Relaxed crystal structures

MgMn4Ge3 (Cmmm), relaxed in r2SCAN:
{"group": "Cmmm", "cell": {"a": 4.548, "b": 4.829, "c": 11.399}, "sites": [["Mg", "2a", 0, 0, 0], ["Mn", "4k", 0, 0, 0.2542], ["Mn", "4l", 0, 0.5, 0.3844], ["Ge", "2d", 0, 0, 0.5], ["Ge", "4l", 0, 0.5, 0.1566]]}

MgMn4Ge3 (Cmcm), relaxed in r2SCAN:
{"group": "Cmcm", "cell": {"a": 13.04, "b": 7.241, "c": 5.112}, "sites": [["Mg", "4c", 0, 0.2069, 0.25], ["Mn", "8g", 0.1239, 0.8774, 0.25], ["Mn", "8e", 0.3373, 0, 0], ["Ge", "4c", 0, 0.6001, 0.25], ["Ge", "8g", 0.2038, 0.1933, 0.25]]}

MgMn4Ge3 (P4mm), relaxed in r2SCAN:
{"group": "P4mm", "cell": {"a": 3.957, "c": 16.682}, "sites": [["Mn", "2c", 0.5, 0, 0], ["Ge", "1a", 0, 0, 0.0972], ["Mg", "1b", 0.5, 0.5, 0.1338], ["Mg", "1a", 0, 0, 0.2615], ["Ge", "1b", 0.5, 0.5, 0.2972], ["Mn", "2c", 0.5, 0, 0.3969], ["Ge", "1a", 0, 0, 0.5061], ["Ge", "1b", 0.5, 0.5, 0.5118], ["Mn", "2c", 0.5, 0, 0.6206], ["Ge", "1a", 0, 0, 0.7221], ["Mn", "1b", 0.5, 0.5, 0.7492], ["Mn", "1a", 0, 0, 0.8738], ["Ge", "1b", 0.5, 0.5, 0.9017]]}

MgMn4Ge3 (Pnma), relaxed in r2SCAN:
{"group": "Pnma", "cell": {"a": 9.724, "b": 7.916, "c": 6.652}, "sites": [["Mn", "8d", 0.0613, 0.0474, 0.6989], ["Mg", "4c", 0.2313, 0.25, 0.3176], ["Mn", "4c", 0.2801, 0.25, 0.8184], ["Mn", "4c", 0.5082, 0.25, 0.4519], ["Ge", "8d", 0.1644, 0.9904, 0.0545], ["Ge", "4c", 0.9679, 0.25, 0.4304]]}

MgMn4Ge3 (Ama2), relaxed in r2SCAN:
{"group": "Ama2", "cell": {"a": 5.161, "b": 7.406, "c": 12.635}, "sites": [["Mg", "4b", 0.25, 0.8853, 0.11], ["Mn", "4b", 0.25, 0.8816, 0.8798], ["Mn", "4b", 0.25, 0.2448, -0.0039], ["Mn", "4a", 0, 0, 0.3268], ["Mn", "4a", 0, 0, 0.662], ["Ge", "4b", 0.25, 0.5983, 0.991], ["Ge", "4b", 0.25, 0.2074, 0.1984], ["Ge", "4b", 0.25, 0.1922, 0.803]]}

MgMn4Ge3 (P-31m), relaxed in r2SCAN:
{"group": "P-31m", "cell": {"a": 7.365, "c": 5.43}, "sites": [["Mg", "2c", "1/3", "2/3", 0], ["Mn", "2d", "1/3", "2/3", 0.5], ["Mn", "6k", 0.2414, 0, 0.2569], ["Ge", "6k", 0.6097, 0, 0.271]]}

MgMn4Ge3 (P4mm), relaxed in r2SCAN:
{"group": "P4mm", "cell": {"a": 3.96, "c": 25.523}, "sites": [["Mn", "2c", 0.5, 0, 0], ["Ge", "1a", 0, 0, 0.0638], ["Mg", "1b", 0.5, 0.5, 0.0871], ["Mg", "1a", 0, 0, 0.1711], ["Ge", "1b", 0.5, 0.5, 0.1948], ["Mn", "2c", 0.5, 0, 0.2571], ["Ge", "1a", 0, 0, 0.32], ["Mg", "1b", 0.5, 0.5, 0.3381], ["Ge", "1a", 0, 0, 0.4278], ["Ge", "1b", 0.5, 0.5, 0.44], ["Mn", "2c", 0.5, 0, 0.5057], ["Ge", "1a", 0, 0, 0.571], ["Mn", "1b", 0.5, 0.5, 0.5892], ["Mn", "1a", 0, 0, 0.6705], ["Ge", "1b", 0.5, 0.5, 0.6888], ["Mn", "2c", 0.5, 0, 0.7532], ["Ge", "1a", 0, 0, 0.8175], ["Mn", "1b", 0.5, 0.5, 0.8363], ["Mn", "1a", 0, 0, 0.9172], ["Ge", "1b", 0.5, 0.5, 0.936]]}

MgMn4Ge3 (P4/nmm), relaxed in r2SCAN:
{"group": "P4/nmm", "origin": 1, "cell": {"a": 3.944, "c": 50.936}, "sites": [["Ge", "2c", 0, 0.5, 0.024], ["Ge", "2c", 0, 0.5, 0.9749], ["Mn", "4f", 0, 0, 0.0576], ["Ge", "2c", 0, 0.5, 0.0908], ["Mn", "2c", 0, 0.5, 0.9007], ["Mn", "2c", 0, 0.5, 0.1403], ["Ge", "2c", 0, 0.5, 0.8508], ["Mn", "4f", 0, 0, 0.1819], ["Ge", "2c", 0, 0.5, 0.2141], ["Mn", "2c", 0, 0.5, 0.7762], ["Mn", "2c", 0, 0.5, 0.2642], ["Ge", "2c", 0, 0.5, 0.7263], ["Mn", "4f", 0, 0, 0.3058], ["Ge", "2c", 0, 0.5, 0.3378], ["Mg", "2c", 0, 0.5, 0.6502], ["Mg", "2c", 0, 0.5, 0.3915], ["Ge", "2c", 0, 0.5, 0.5964], ["Mn", "4f", 0, 0, 0.4354], ["Ge", "2c", 0, 0.5, 0.4672], ["Mg", "2c", 0, 0.5, 0.5208]]}

MgMn4Ge3 (Cmmm), relaxed in r2SCAN:
{"group": "Cmmm", "cell": {"a": 5.505, "b": 12.114, "c": 3.981}, "sites": [["Mg", "2a", 0, 0, 0], ["Mn", "4e", 0.25, 0.25, 0], ["Mn", "4j", 0, 0.3802, 0.5], ["Ge", "2b", 0.5, 0, 0], ["Ge", "4j", 0, 0.1669, 0.5]]}

Mn5Ge3 (Pbam), relaxed in r2SCAN:
{"group": "Pbam", "cell": {"a": 6.324, "b": 9.592, "c": 3.997}, "sites": [["Mn", "2c", 0, 0.5, 0], ["Mn", "4g", 0.1797, 0.236, 0], ["Mn", "4h", 0.2995, 0.4298, 0.5], ["Ge", "2a", 0, 0, 0], ["Ge", "4h", 0.4287, 0.1691, 0.5]]}

MgMn4Ge3 (P63/mmc), relaxed in r2SCAN:
{"group": "P6_3/mmc", "cell": {"a": 12.812, "c": 5.144}, "sites": [["Mg", "6h", 0.0825, 0.165, 0.25], ["Mn", "6h", 0.4119, 0.8238, 0.25], ["Mn", "6h", 0.7423, 0.4846, 0.25], ["Mn", "12i", 0.3371, 0, 0], ["Ge", "6h", 0.2049, 0.4098, 0.25], ["Ge", "6h", 0.5351, 0.0702, 0.25], ["Ge", "6h", 0.8606, 0.7212, 0.25]]}

MgMn4Ge3 (Amm2), relaxed in r2SCAN:
{"group": "Amm2", "cell": {"a": 3.955, "b": 3.913, "c": 175.943}, "sites": [["Mn", "2b", 0.5, 0, 0], ["Mn", "2a", 0, 0, 0.5002], ["Ge", "2a", 0, 0, 0.0096], ["Mn", "2b", 0.5, 0, 0.5124], ["Mn", "2a", 0, 0, 0.0241], ["Ge", "2b", 0.5, 0, 0.5268], ["Mn", "2b", 0.5, 0, 0.0363], ["Mn", "2a", 0, 0, 0.5361], ["Ge", "2a", 0, 0, 0.0454], ["Mg", "2b", 0.5, 0, 0.5489], ["Mg", "2a", 0, 0, 0.061], ["Ge", "2b", 0.5, 0, 0.5645], ["Mn", "2b", 0.5, 0, 0.0739], ["Mn", "2a", 0, 0, 0.5737], ["Ge", "2a", 0, 0, 0.0831], ["Mn", "2b", 0.5, 0, 0.5858], ["Mn", "2a", 0, 0, 0.0976], ["Ge", "2b", 0.5, 0, 0.6003], ["Mn", "2b", 0.5, 0, 0.1097], ["Mn", "2a", 0, 0, 0.6095], ["Ge", "2a", 0, 0, 0.1189], ["Mg", "2b", 0.5, 0, 0.6224], ["Mg", "2a", 0, 0, 0.1345], ["Ge", "2b", 0.5, 0, 0.638], ["Mn", "2b", 0.5, 0, 0.1473], ["Mn", "2a", 0, 0, 0.6471], ["Ge", "2a", 0, 0, 0.1566], ["Mn", "2b", 0.5, 0, 0.6593], ["Mn", "2a", 0, 0, 0.171], ["Ge", "2b", 0.5, 0, 0.6738], ["Mn", "2b", 0.5, 0, 0.1832], ["Mn", "2a", 0, 0, 0.683], ["Ge", "2a", 0, 0, 0.1924], ["Mg", "2b", 0.5, 0, 0.6959], ["Mg", "2a", 0, 0, 0.2079], ["Ge", "2b", 0.5, 0, 0.7114], ["Mn", "2b", 0.5, 0, 0.2208], ["Mn", "2a", 0, 0, 0.7206], ["Ge", "2a", 0, 0, 0.23], ["Mn", "2b", 0.5, 0, 0.7328], ["Mn", "2a", 0, 0, 0.2445], ["Ge", "2b", 0.5, 0, 0.7472], ["Mn", "2b", 0.5, 0, 0.2567], ["Mn", "2a", 0, 0, 0.7565], ["Ge", "2a", 0, 0, 0.2658], ["Mg", "2b", 0.5, 0, 0.7693], ["Mg", "2a", 0, 0, 0.2814], ["Ge", "2b", 0.5, 0, 0.7849], ["Mn", "2b", 0.5, 0, 0.2943], ["Mn", "2a", 0, 0, 0.7941], ["Ge", "2a", 0, 0, 0.3035], ["Mn", "2b", 0.5, 0, 0.8062], ["Mn", "2a", 0, 0, 0.3179], ["Ge", "2b", 0.5, 0, 0.8207], ["Mn", "2b", 0.5, 0, 0.3301], ["Mn", "2a", 0, 0, 0.8299], ["Ge", "2a", 0, 0, 0.3393], ["Mg", "2b", 0.5, 0, 0.8428], ["Mg", "2a", 0, 0, 0.3549], ["Ge", "2b", 0.5, 0, 0.8583], ["Mn", "2b", 0.5, 0, 0.3677], ["Mn", "2a", 0, 0, 0.8675], ["Ge", "2a", 0, 0, 0.377], ["Mn", "2b", 0.5, 0, 0.8797], ["Mn", "2a", 0, 0, 0.3914], ["Ge", "2b", 0.5, 0, 0.8942], ["Mn", "2b", 0.5, 0, 0.4037], ["Mn", "2a", 0, 0, 0.9034], ["Ge", "2a", 0, 0, 0.413], ["Mn", "2b", 0.5, 0, 0.9158], ["Mn", "2a", 0, 0, 0.4274], ["Ge", "2b", 0.5, 0, 0.9302], ["Mn", "2b", 0.5, 0, 0.4396], ["Mn", "2a", 0, 0, 0.9398], ["Ge", "2a", 0, 0, 0.4491], ["Ge", "2b", 0.5, 0, 0.4576], ["Ge", "2b", 0.5, 0, 0.9658], ["Ge", "2a", 0, 0, 0.974], ["Ge", "2a", 0, 0, 0.4822], ["Ge", "2b", 0.5, 0, 0.4907]]}

MgMn4Ge3 (Pnma), relaxed in r2SCAN:
{"group": "Pnma", "cell": {"a": 14.878, "b": 5.128, "c": 12.645}, "sites": [["Mg", "4c", 0.0739, 0.25, 0.1454], ["Mg", "4c", 0.3236, 0.25, 0.8489], ["Mn", "4c", -0.001, 0.25, 0.7493], ["Mn", "4c", 0.0639, 0.25, 0.374], ["Mn", "4c", 0.2505, 0.25, 0.2387], ["Mn", "4c", 0.3101, 0.25, 0.6214], ["Mn", "8d", 0.1233, 0.5009, 0.9101], ["Mn", "8d", 0.126, 0.0008, 0.5738], ["Ge", "4c", 0.1735, 0.25, 0.7397], ["Ge", "4c", 0.2251, 0.25, 0.4384], ["Ge", "4c", 0.2283, 0.25, 0.0415], ["Ge", "4c", 0.4263, 0.25, 0.239], ["Ge", "4c", 0.4739, 0.25, 0.5492], ["Ge", "4c", 0.4777, 0.25, 0.9482]]}
